Relaxed structures from a DFT study of the coincidence interface of Rh(111) with β-Si3N4(0001)

They can include metastable forms and reference structures, such as a clean host or a free molecule. Learned potentials proposed many of the starting structures, and made any amorphous part.

A slab (N96Rh97Si72), relaxed in r2SCAN with the first 42 atoms held:
265
Lattice="13.4368 0 0 -6.7184 11.6366 0 0 0 31.5294" pbc="T T F"
N 11.22 1.037 24.077
N 2.011 1.401 24.077
N 6.931 1.436 24.077
Si 5.171 1.622 24.077
Si -1.176 2.468 24.077
Si 9.448 3.663 24.077
N -2.237 3.877 24.077
N 4.501 4.916 24.077
N 0.212 5.315 24.077
N 8.73 5.279 24.077
Si -1.547 5.5 24.077
Si 5.542 6.346 24.077
Si 2.73 7.542 24.077
N 4.481 7.756 24.077
N -2.217 8.795 24.077
N 2.011 9.158 24.077
N 6.931 9.193 24.077
Si 5.171 9.379 24.077
Si -1.176 10.225 24.077
Si -3.988 11.421 24.077
N -2.237 11.635 24.077
Si 10.711 0.212 25.529
Si 7.899 1.407 25.529
Si 1.551 2.253 25.529
N -0.208 2.439 25.529
N 4.711 2.474 25.529
N 8.94 2.838 25.529
N 2.242 3.877 25.529
Si 3.993 4.091 25.529
Si 1.181 5.286 25.529
Si 8.27 6.132 25.529
N 6.511 6.318 25.529
N -2.007 6.353 25.529
N 2.221 6.717 25.529
N -4.477 7.756 25.529
Si -2.726 7.97 25.529
Si 7.899 9.165 25.529
Si 1.551 10.011 25.529
N -0.208 10.197 25.529
N 4.711 10.232 25.529
N -4.497 10.596 25.529
N 2.242 11.635 25.529
Rh 8.96 1.553 7.049
Rh 0.894 10.857 7.049
Rh 3.588 10.857 7.049
Rh 3.572 1.542 7.088
Rh 6.264 1.539 7.061
Rh 0.877 1.562 7.089
Rh 11.643 1.562 7.061
Rh -0.446 3.892 7.088
Rh 2.242 3.877 7.133
Rh 4.929 3.853 7.089
Rh 7.622 3.869 7.084
Rh 10.291 3.88 7.085
Rh -1.794 6.209 7.078
Rh 0.919 6.216 7.089
Rh 3.598 6.197 7.088
Rh 6.279 6.206 7.078
Rh 8.959 6.197 7.064
Rh -3.126 8.534 7.064
Rh -0.442 8.541 7.084
Rh 2.255 8.529 7.061
Rh 4.938 8.541 7.085
Rh 7.61 8.536 7.064
Rh -1.786 10.847 7.085
Rh -4.478 10.853 7.078
Rh 6.262 10.858 7.084
Rh 2.208 0.78 9.211
Rh 4.931 0.781 9.22
Rh 7.621 0.762 9.186
Rh 10.291 0.776 9.186
Rh 12.959 0.792 9.23
Rh -1.784 3.096 9.22
Rh 6.273 3.065 9.23
Rh 8.953 3.098 9.248
Rh -3.138 5.437 9.224
Rh 4.941 5.397 9.211
Rh 7.621 5.414 9.217
Rh -0.424 5.455 9.211
Rh -4.477 7.756 9.183
Rh -1.779 7.767 9.217
Rh 0.929 7.774 9.23
Rh 3.578 7.754 9.22
Rh 6.282 7.756 9.224
Rh -3.138 10.075 9.224
Rh -0.44 10.078 9.248
Rh 2.25 10.093 9.186
Rh 4.93 10.091 9.248
Rh 7.601 10.086 9.217
Rh 0.869 3.105 9.254
Rh 3.596 3.074 9.254
Rh 2.259 5.451 9.254
Rh 3.54 0.007 11.317
Rh -1.759 4.688 11.317
Rh 4.944 6.936 11.317
Rh 0.827 0.028 11.388
Rh 11.609 0.014 11.39
Rh 2.199 2.331 11.382
Rh 7.621 2.284 11.39
Rh 10.303 2.328 11.352
Rh 3.602 4.613 11.382
Rh 6.282 4.576 11.388
Rh 8.957 4.634 11.432
Rh 0.924 4.687 11.382
Rh -3.162 7.01 11.388
Rh -0.384 7.027 11.388
Rh 7.657 6.99 11.388
Rh -4.489 9.268 11.388
Rh -1.772 9.314 11.432
Rh 0.931 9.333 11.39
Rh 3.588 9.306 11.352
Rh 6.258 9.319 11.432
Rh -0.448 11.633 11.352
Rh 2.242 11.635 11.447
Rh -0.464 2.344 11.515
Rh 4.922 2.301 11.515
Rh 2.266 6.986 11.515
Rh 6.343 6.16 13.414
Rh -1.786 6.287 13.414
Rh -4.551 10.821 13.414
Rh 10.507 3.773 13.455
Rh 2.242 3.877 13.526
Rh 4.737 8.407 13.455
Rh -1.802 11.087 13.455
Rh 7.481 0.402 13.638
Rh 10.049 1.077 13.638
Rh 3.436 1.655 13.648
Rh -0.28 3.953 13.648
Rh 3.568 6.022 13.648
Rh 2.631 10.152 13.638
Rh 8.971 6.149 13.665
Rh -3.09 8.569 13.665
Rh 7.563 8.55 13.665
Rh 0.772 1.441 13.769
Rh 5.086 3.822 13.769
Rh 0.867 6.368 13.769
Rh 7.598 3.027 13.9
Rh 0.299 8.941 13.9
Rh 5.546 11.3 13.9
N 11.313 0.967 15.304
N 6.944 1.551 15.304
Si 5.179 1.73 15.32
Si -1.086 2.406 15.32
Si 2.632 7.494 15.32
N 1.905 9.112 15.304
N 2.098 1.369 15.429
N 4.485 5.006 15.429
N 0.142 5.255 15.429
Si 9.303 3.688 15.457
N 11.125 3.788 15.494
N 8.754 5.309 15.502
Si -1.595 5.453 15.493
Si 5.525 6.412 15.493
N 4.441 7.864 15.494
N -2.255 8.801 15.502
N 6.944 9.157 15.502
Si 5.266 9.493 15.457
Si -1.126 10.086 15.457
Si -3.923 11.403 15.493
N -2.124 11.615 15.494
N 2.242 3.877 16.729
N 2.242 11.635 16.697
Si 10.707 0.194 16.793
Si 7.917 1.413 16.793
Si 1.553 2.271 16.817
N -0.193 2.416 16.839
N 4.725 2.499 16.839
Si 3.976 4.083 16.817
Si 1.195 5.276 16.817
N 2.193 6.716 16.839
Si 1.538 10.024 16.793
N 8.924 2.817 16.901
Si 8.24 6.176 16.877
N -2.036 6.329 16.916
N 6.504 6.356 16.916
N -4.477 7.756 16.854
Si -2.749 7.922 16.877
Si 7.952 9.169 16.877
N -0.182 10.194 16.901
N 4.701 10.256 16.901
N -4.461 10.583 16.916
N 4.487 0.004 18.27
N 11.189 1.038 18.255
N 2.025 1.429 18.289
N 6.945 1.408 18.255
Si 5.199 1.613 18.271
Si -1.198 2.448 18.271
Si 9.448 3.692 18.314
N 11.202 3.868 18.27
N 4.469 4.913 18.289
N 0.23 5.288 18.289
N 8.716 5.29 18.32
Si -1.52 5.472 18.328
Si 5.504 6.337 18.328
Si 2.724 7.57 18.271
N 4.472 7.758 18.27
N -2.22 8.778 18.32
N 2.028 9.185 18.255
N 6.947 9.2 18.32
Si 5.197 9.365 18.314
Si -1.202 10.21 18.314
Si -3.978 11.458 18.328
Si 10.705 0.192 19.719
Si 7.919 1.412 19.719
Si 1.53 2.271 19.737
N -0.224 2.423 19.72
N 4.733 2.469 19.72
N 8.939 2.846 19.742
N 2.242 3.877 19.722
Si 3.988 4.064 19.737
Si 1.206 5.296 19.737
N 2.215 6.739 19.72
Si 1.537 10.026 19.719
N -0.214 10.192 19.742
N 4.719 10.229 19.742
N 2.242 11.635 19.696
Si 8.246 6.148 19.76
N -1.994 6.339 19.755
N 6.492 6.314 19.755
N -4.477 7.756 19.758
Si -2.727 7.942 19.76
Si 7.924 9.178 19.76
N -4.492 10.614 19.755
N 4.485 -0.001 21.17
N 11.201 1.027 21.173
N 2.012 1.422 21.186
N 6.948 1.425 21.173
Si 5.197 1.605 21.17
Si -1.204 2.454 21.17
Si 9.45 3.687 21.185
N 11.199 3.873 21.17
N 4.483 4.906 21.186
N 0.23 5.303 21.186
N 8.727 5.292 21.2
Si -1.523 5.477 21.191
Si 5.509 6.337 21.191
Si 2.732 7.573 21.17
N 4.478 7.758 21.17
N -2.226 8.786 21.2
N 2.012 9.179 21.173
N 6.942 9.19 21.2
Si 5.191 9.366 21.185
Si -1.198 10.215 21.185
Si -3.98 11.453 21.191
Si 10.709 0.181 22.631
Si 7.927 1.421 22.631
Si 1.52 2.273 22.637
N -0.224 2.434 22.601
N 4.724 2.463 22.601
N 8.944 2.847 22.609
Si 3.992 4.055 22.637
Si 1.213 5.304 22.637
Si 8.24 6.151 22.643
N -1.999 6.341 22.611
N 6.496 6.317 22.611
N 2.225 6.734 22.601
Si -2.727 7.934 22.643
Si 7.93 9.182 22.643
Si 1.526 10.028 22.631
N -0.217 10.196 22.609
N 4.717 10.224 22.609
N -4.491 10.609 22.611
N 2.242 3.877 22.664
N -4.477 7.756 22.671
N 2.242 11.635 22.653

A slab (N96Rh100Si72), relaxed in r2SCAN with the first 42 atoms held:
268
Lattice="13.4368 0 0 -6.7184 11.6366 0 0 0 31.5294" pbc="T T F"
Si 10.704 0.209 24.077
Si 7.892 1.404 24.077
Si 1.544 2.25 24.077
N -0.215 2.436 24.077
N 4.704 2.471 24.077
N 8.933 2.835 24.077
N 2.234 3.874 24.077
Si 3.985 4.088 24.077
Si 1.174 5.283 24.077
Si 8.263 6.129 24.077
N 6.503 6.315 24.077
N -2.014 6.35 24.077
N 2.214 6.714 24.077
N 8.953 7.753 24.077
Si -2.733 7.967 24.077
Si 7.892 9.162 24.077
Si 1.544 10.008 24.077
N -0.215 10.194 24.077
N 4.704 10.229 24.077
N -4.504 10.593 24.077
N 2.234 11.632 24.077
N 11.213 1.034 25.529
N 2.004 1.397 25.529
N 6.923 1.433 25.529
Si 5.164 1.618 25.529
Si -1.184 2.464 25.529
Si 9.441 3.66 25.529
N 11.192 3.874 25.529
N 4.494 4.913 25.529
N 0.205 5.311 25.529
N 8.723 5.276 25.529
Si -1.554 5.497 25.529
Si 5.535 6.343 25.529
Si 2.723 7.539 25.529
N 4.474 7.753 25.529
N -2.224 8.791 25.529
N 2.004 9.155 25.529
N 6.923 9.19 25.529
Si 5.164 9.376 25.529
Si -1.184 10.222 25.529
Si -3.996 11.417 25.529
N -2.245 11.632 25.529
Rh 0.437 0.767 6.97
Rh 3.131 0.777 6.985
Rh 5.823 0.767 6.985
Rh 8.499 0.755 6.971
Rh 11.181 0.762 6.967
Rh -0.898 3.102 6.951
Rh 1.803 3.101 6.971
Rh 4.479 3.099 6.987
Rh 7.16 3.105 6.97
Rh 9.85 3.093 6.951
Rh -2.25 5.426 6.951
Rh 0.456 5.42 6.967
Rh 3.141 5.42 6.984
Rh 5.825 5.432 6.985
Rh 8.503 5.44 6.967
Rh -0.895 7.75 6.97
Rh 1.789 7.743 6.985
Rh -3.599 7.766 6.971
Rh 4.474 7.753 6.966
Rh 7.161 7.765 6.984
Rh -4.936 10.084 6.987
Rh -2.25 10.078 6.985
Rh 0.441 10.075 6.987
Rh 3.12 10.074 6.984
Rh 5.808 10.083 6.985
Rh 1.782 0.005 9.124
Rh 12.542 0.004 9.123
Rh 0.464 2.326 9.092
Rh 5.828 2.321 9.124
Rh 8.497 2.302 9.092
Rh 11.195 2.333 9.091
Rh -0.911 4.646 9.091
Rh 1.805 4.65 9.119
Rh 7.166 4.64 9.123
Rh 9.856 4.642 9.091
Rh -2.258 6.994 9.092
Rh 0.432 6.978 9.123
Rh 3.146 6.972 9.128
Rh 5.814 6.993 9.128
Rh 8.495 6.993 9.119
Rh -0.907 9.295 9.124
Rh 4.462 9.293 9.128
Rh -2.245 11.632 9.114
Rh 3.121 11.615 9.119
Rh 3.147 2.33 9.154
Rh 4.511 4.656 9.153
Rh -3.603 9.315 9.154
Rh 1.773 9.269 9.153
Rh 7.138 9.333 9.153
Rh 0.441 11.613 9.154
Rh 9.849 1.549 11.242
Rh -0.88 1.589 11.244
Rh 8.532 3.834 11.244
Rh 0.44 3.873 11.242
Rh -0.949 6.198 11.244
Rh 9.851 6.2 11.242
Rh 4.496 1.544 11.29
Rh 7.183 1.526 11.32
Rh 1.793 1.575 11.32
Rh 3.198 3.905 11.297
Rh 1.786 6.193 11.261
Rh 4.505 6.196 11.328
Rh 7.168 6.205 11.261
Rh -2.273 8.52 11.32
Rh 3.11 8.505 11.328
Rh 5.807 8.558 11.328
Rh 8.444 8.572 11.297
Rh -0.914 10.838 11.29
Rh 1.78 10.781 11.297
Rh -3.597 10.877 11.29
Rh 4.467 10.86 11.261
Rh 5.872 3.877 11.375
Rh 11.192 3.874 11.368
Rh 0.418 8.48 11.375
Rh 7.132 10.901 11.375
Rh 11.214 0.827 13.341
Rh 0.383 5.416 13.341
Rh 8.543 5.378 13.341
Rh 8.574 0.641 13.424
Rh 1.864 3.223 13.424
Rh -3.735 7.757 13.424
Rh 4.474 7.753 13.438
Rh 5.84 0.717 13.502
Rh 3.165 0.817 13.502
Rh 4.622 3.032 13.49
Rh 0.312 9.984 13.49
Rh -2.302 10.087 13.502
Rh -4.949 10.241 13.49
Rh 0.4 0.851 13.631
Rh -0.887 3.117 13.575
Rh 7.253 3.095 13.631
Rh 9.858 3.076 13.575
Rh -2.268 5.428 13.575
Rh 3.208 5.543 13.616
Rh -0.949 7.675 13.631
Rh 7.021 7.761 13.616
Rh 3.193 9.954 13.616
Rh 5.889 5.413 13.672
Rh 1.74 7.697 13.672
Rh 5.793 10.148 13.672
N -0.235 2.33 15.406
N 8.85 2.905 15.406
N -1.912 6.386 15.406
N 6.562 6.365 15.414
N 2.228 6.638 15.414
N 4.631 10.255 15.414
N 8.95 0.12 15.5
Si 10.732 0.254 15.452
Si 7.825 1.514 15.456
Si 1.482 2.138 15.456
N 4.568 2.567 15.51
N 2.128 3.809 15.5
Si 3.9 4.135 15.48
Si 1.121 5.285 15.452
Si 8.287 6.083 15.452
N -4.374 7.693 15.5
Si -2.604 7.97 15.456
Si 7.894 9.065 15.48
Si 1.628 10.058 15.48
N -0.064 10.264 15.51
N -4.519 10.427 15.51
N 4.474 7.753 16.723
N -2.245 11.632 16.742
Si 5.129 1.623 16.811
Si -1.222 2.45 16.829
Si 9.448 3.7 16.829
N 11.192 3.874 16.76
Si -1.523 5.471 16.829
Si 5.517 6.365 16.817
Si 2.75 7.543 16.817
Si 5.154 9.35 16.817
Si -1.162 10.25 16.811
Si -3.982 11.385 16.811
N 11.196 1.054 16.905
N 1.995 1.337 16.883
N 6.876 1.47 16.883
N 4.458 4.976 16.89
N 0.196 5.287 16.905
N 8.748 5.281 16.905
N -2.168 8.814 16.883
N 6.887 9.127 16.89
N 2.077 9.155 16.89
Si 10.693 0.178 18.315
Si 7.904 1.425 18.298
Si 1.521 2.251 18.298
N -0.229 2.446 18.283
N 4.686 2.456 18.299
N 8.948 2.843 18.283
N 2.239 3.865 18.263
Si 3.988 4.062 18.309
Si 1.206 5.289 18.315
Si 8.241 6.154 18.315
N -2.016 6.333 18.283
N 6.489 6.326 18.285
N 2.231 6.721 18.285
N -4.479 7.761 18.263
Si -2.722 7.946 18.298
Si 7.913 9.177 18.309
Si 1.521 10.018 18.309
N -0.219 10.217 18.299
N 4.702 10.211 18.285
N -4.482 10.585 18.299
N 2.224 11.632 18.263
N 11.21 1.019 19.743
N 1.989 1.4 19.738
N 6.933 1.444 19.738
Si 5.179 1.604 19.738
Si -1.206 2.455 19.735
Si 9.444 3.684 19.735
N 11.192 3.874 19.721
N 4.494 4.901 19.743
N 0.219 5.316 19.743
N 8.711 5.286 19.743
Si -1.535 5.483 19.735
Si 5.512 6.335 19.736
Si 2.727 7.562 19.736
N 4.474 7.753 19.713
N -2.219 8.777 19.738
N 1.994 9.161 19.743
N 6.934 9.196 19.743
Si 5.183 9.361 19.736
Si -1.203 10.217 19.738
Si -3.991 11.437 19.738
N -2.245 11.632 19.723
Si 10.699 0.18 21.185
Si 7.917 1.416 21.179
Si 1.521 2.267 21.179
N -0.231 2.444 21.184
N 4.704 2.453 21.188
N 8.947 2.845 21.184
N 2.235 3.873 21.167
Si 3.982 4.058 21.184
Si 1.201 5.293 21.185
Si 8.24 6.148 21.185
N -2.013 6.333 21.184
N 6.488 6.325 21.185
N 2.23 6.722 21.185
N 8.953 7.753 21.167
Si -2.735 7.939 21.179
Si 7.92 9.174 21.184
Si 1.52 10.026 21.184
N -0.23 10.203 21.188
N 4.703 10.211 21.185
N -4.488 10.601 21.188
N 2.233 11.632 21.167
N 11.208 1.021 22.608
N 1.995 1.408 22.606
N 6.937 1.435 22.606
Si 5.193 1.6 22.637
Si -1.213 2.449 22.636
Si 9.442 3.693 22.636
N 4.489 4.9 22.608
N 0.218 5.314 22.608
N 8.714 5.287 22.608
Si -1.526 5.48 22.636
Si 5.505 6.327 22.636
Si 2.724 7.573 22.636
N -2.229 8.778 22.606
N 1.996 9.165 22.608
N 6.936 9.192 22.608
Si 5.193 9.358 22.636
Si -1.214 10.206 22.637
Si -3.994 11.452 22.637
N 11.192 3.874 22.661
N 4.474 7.753 22.659
N -2.245 11.632 22.663

A slab (N96Rh100Si72), relaxed in r2SCAN with the first 42 atoms held:
268
Lattice="13.4368 0 0 -6.7184 11.6366 0 0 0 31.5294" pbc="T T F"
N 8.958 0 24.077
Si 10.709 0.214 24.077
Si 7.897 1.409 24.077
Si 1.549 2.255 24.077
N -0.21 2.441 24.077
N 4.709 2.476 24.077
N 8.938 2.84 24.077
N 2.239 3.879 24.077
Si 3.99 4.093 24.077
Si 1.179 5.288 24.077
Si 8.268 6.134 24.077
N 6.508 6.32 24.077
N -2.009 6.355 24.077
N 2.219 6.719 24.077
N -4.479 7.758 24.077
Si -2.728 7.972 24.077
Si 7.897 9.167 24.077
Si 1.549 10.013 24.077
N -0.21 10.199 24.077
N 4.709 10.234 24.077
N -4.499 10.598 24.077
N 4.479 0 25.529
N 11.218 1.039 25.529
N 2.009 1.402 25.529
N 6.928 1.438 25.529
Si 5.169 1.623 25.529
Si -1.179 2.47 25.529
Si 9.446 3.665 25.529
N -2.239 3.879 25.529
N 4.499 4.918 25.529
N 0.21 5.317 25.529
N 8.728 5.281 25.529
Si -1.549 5.502 25.529
Si 5.54 6.348 25.529
Si 2.728 7.544 25.529
N 4.479 7.758 25.529
N -2.219 8.797 25.529
N 2.009 9.16 25.529
N 6.928 9.195 25.529
Si 5.169 9.381 25.529
Si -1.179 10.227 25.529
Si -3.99 11.423 25.529
Rh 0.25 1.701 6.941
Rh 2.926 1.71 6.932
Rh 5.615 1.702 6.89
Rh 8.321 1.69 6.88
Rh 11.005 1.695 6.928
Rh -1.079 4.038 6.938
Rh 1.589 4.029 6.937
Rh 4.263 4.032 6.892
Rh 6.967 4.025 6.872
Rh 9.675 4.025 6.9
Rh -2.418 6.366 6.915
Rh 0.244 6.363 6.938
Rh 2.922 6.365 6.909
Rh 5.631 6.371 6.895
Rh 8.331 6.371 6.89
Rh -3.766 8.688 6.939
Rh -1.083 8.691 6.941
Rh 1.597 8.676 6.926
Rh 4.274 8.686 6.921
Rh 6.98 8.687 6.932
Rh -2.435 11.005 6.921
Rh 0.251 11 6.909
Rh 2.932 11.005 6.927
Rh 5.631 11.015 6.941
Rh -5.121 11.008 6.951
Rh 6.939 0.92 9.039
Rh 8.322 3.241 8.991
Rh 5.607 3.27 9.002
Rh 4.282 5.611 9.04
Rh 6.99 5.595 8.987
Rh 1.587 0.921 9.105
Rh 4.268 0.923 9.056
Rh 9.657 0.919 9.052
Rh 12.355 0.923 9.091
Rh 0.258 3.251 9.115
Rh 2.924 3.258 9.072
Rh 11.018 3.259 9.067
Rh -1.091 5.58 9.09
Rh 1.583 5.584 9.068
Rh 9.692 5.571 9.052
Rh -2.415 7.917 9.085
Rh 0.247 7.904 9.113
Rh 2.944 7.906 9.073
Rh 5.617 7.917 9.065
Rh 8.331 7.915 9.063
Rh -3.769 10.244 9.108
Rh -1.101 10.24 9.084
Rh 1.585 10.22 9.064
Rh 4.278 10.234 9.091
Rh 6.965 10.246 9.089
Rh 6.914 2.502 11.125
Rh 8.329 4.76 11.13
Rh 5.67 4.865 11.138
Rh 8.26 0.141 11.164
Rh 10.993 0.145 11.249
Rh 4.278 2.512 11.201
Rh 9.661 2.465 11.199
Rh 2.946 4.852 11.191
Rh -3.732 7.111 11.201
Rh 1.602 7.124 11.25
Rh 6.992 7.135 11.194
Rh -5.123 9.463 11.235
Rh 5.614 9.463 11.25
Rh 0.242 0.135 11.35
Rh 2.925 0.163 11.286
Rh 5.582 0.186 11.272
Rh -1.095 2.467 11.256
Rh 1.6 2.456 11.287
Rh 0.255 4.806 11.296
Rh -1.101 7.141 11.311
Rh 4.31 7.167 11.346
Rh -2.445 9.44 11.321
Rh 0.239 9.459 11.252
Rh 2.927 9.463 11.264
Rh -2.433 4.746 11.353
Rh 8.179 1.693 13.181
Rh 4.353 4.189 13.243
Rh 8.407 6.198 13.231
Rh 6.972 4.036 13.289
Rh 1.687 4.054 13.397
Rh 1.604 8.684 13.438
Rh 6.983 8.685 13.382
Rh 2.781 11.048 13.384
Rh -2.467 11.054 13.416
Rh 0.186 1.632 13.52
Rh 10.962 1.626 13.457
Rh -2.339 6.245 13.513
Rh 0.27 6.318 13.467
Rh -3.784 8.566 13.456
Rh -5.074 11.04 13.518
Rh 0.104 11.047 13.485
Rh 2.999 1.725 13.598
Rh 5.572 1.835 13.639
Rh -1.077 3.894 13.577
Rh 5.766 6.38 13.608
Rh 2.971 6.45 13.559
Rh 4.309 8.75 13.558
Rh 5.661 10.947 13.574
Rh 9.586 3.841 13.726
Rh -1.058 8.738 13.765
Si 10.773 0.177 15.389
Si 7.969 1.435 15.424
Si 1.523 2.285 15.438
N 4.563 2.376 15.402
N -0.203 2.57 15.38
Si 3.98 4.034 15.446
Si 7.877 9.203 15.45
Si 1.523 9.89 15.419
N -0.222 10.072 15.373
N 4.74 10.192 15.357
N 8.959 2.849 15.482
N 2.182 3.923 15.473
Si 1.152 5.395 15.465
Si 8.249 6.204 15.48
N 6.542 6.336 15.499
N -2.118 6.367 15.528
N 2.321 6.632 15.5
N -4.415 7.852 15.484
Si -2.623 7.981 15.49
N -4.621 10.628 15.455
N 2.273 11.543 15.451
N -2.255 11.61 16.747
N 11.261 1.008 16.838
N 6.93 1.405 16.829
Si 5.173 1.56 16.805
Si -1.212 2.467 16.797
N -2.236 3.875 16.815
Si 5.512 6.329 16.847
N 4.496 7.751 16.81
Si 5.205 9.341 16.812
Si -1.207 10.225 16.825
Si -4.013 11.463 16.81
N 1.989 1.42 16.867
Si 9.463 3.719 16.85
N 4.511 4.883 16.861
N 0.189 5.338 16.895
N 8.752 5.32 16.886
Si -1.552 5.476 16.857
Si 2.775 7.553 16.856
N -2.21 8.824 16.929
N 2.029 9.13 16.888
N 6.923 9.174 16.892
N 8.967 0.007 18.242
Si 10.724 0.175 18.279
Si 7.926 1.43 18.286
Si 1.508 2.277 18.302
N 4.713 2.434 18.271
N -0.235 2.455 18.273
N 8.942 2.863 18.299
N 2.239 3.878 18.266
Si 3.995 4.043 18.299
Si 1.207 5.307 18.312
Si 8.237 6.158 18.32
N -2.017 6.337 18.32
N 6.488 6.315 18.311
N 2.247 6.72 18.312
N -4.482 7.766 18.283
Si -2.731 7.939 18.329
Si 7.925 9.191 18.309
Si 1.535 10.031 18.296
N -0.214 10.227 18.279
N 4.708 10.204 18.271
N -4.49 10.621 18.283
N 11.219 1.02 19.72
N 1.995 1.414 19.733
N 6.944 1.44 19.725
Si 5.191 1.601 19.73
Si -1.206 2.462 19.727
Si 9.447 3.693 19.748
N 11.194 3.878 19.742
N 4.5 4.89 19.734
N 0.223 5.318 19.747
N 8.718 5.294 19.749
Si 5.514 6.333 19.749
N 4.479 7.754 19.743
N 2 9.173 19.737
N 6.94 9.206 19.741
Si 5.187 9.362 19.731
Si -1.197 10.22 19.734
Si -3.988 11.451 19.733
N -2.239 11.634 19.72
Si -1.531 5.485 19.754
Si 2.733 7.569 19.75
N -2.216 8.786 19.753
N 8.959 0.002 21.161
Si 10.707 0.186 21.17
Si 7.923 1.42 21.175
Si 1.524 2.273 21.178
N -0.228 2.446 21.179
N 4.712 2.455 21.18
N 8.949 2.849 21.191
N 2.24 3.877 21.172
Si 3.986 4.059 21.18
Si 1.207 5.298 21.186
Si 8.245 6.155 21.188
N -2.008 6.339 21.199
N 6.492 6.326 21.194
N 2.231 6.729 21.195
N -4.479 7.761 21.176
Si -2.73 7.944 21.191
Si 7.923 9.181 21.182
Si 1.528 10.034 21.18
N -0.223 10.211 21.185
N 4.709 10.217 21.18
N -4.485 10.611 21.183
N 11.213 1.024 22.602
N 1.999 1.413 22.606
N 6.942 1.438 22.604
Si 5.199 1.605 22.634
Si -1.209 2.451 22.632
Si 9.448 3.699 22.638
N 4.494 4.903 22.606
N 0.223 5.315 22.611
N 8.721 5.292 22.611
Si -1.52 5.481 22.641
Si 5.507 6.332 22.639
Si 2.729 7.58 22.64
N -2.223 8.787 22.613
N 2.001 9.174 22.607
N 6.941 9.2 22.608
Si 5.197 9.365 22.633
Si -1.208 10.213 22.635
Si -3.99 11.457 22.634
N 4.479 0 22.662
N -2.239 3.877 22.667
N 4.478 7.759 22.668
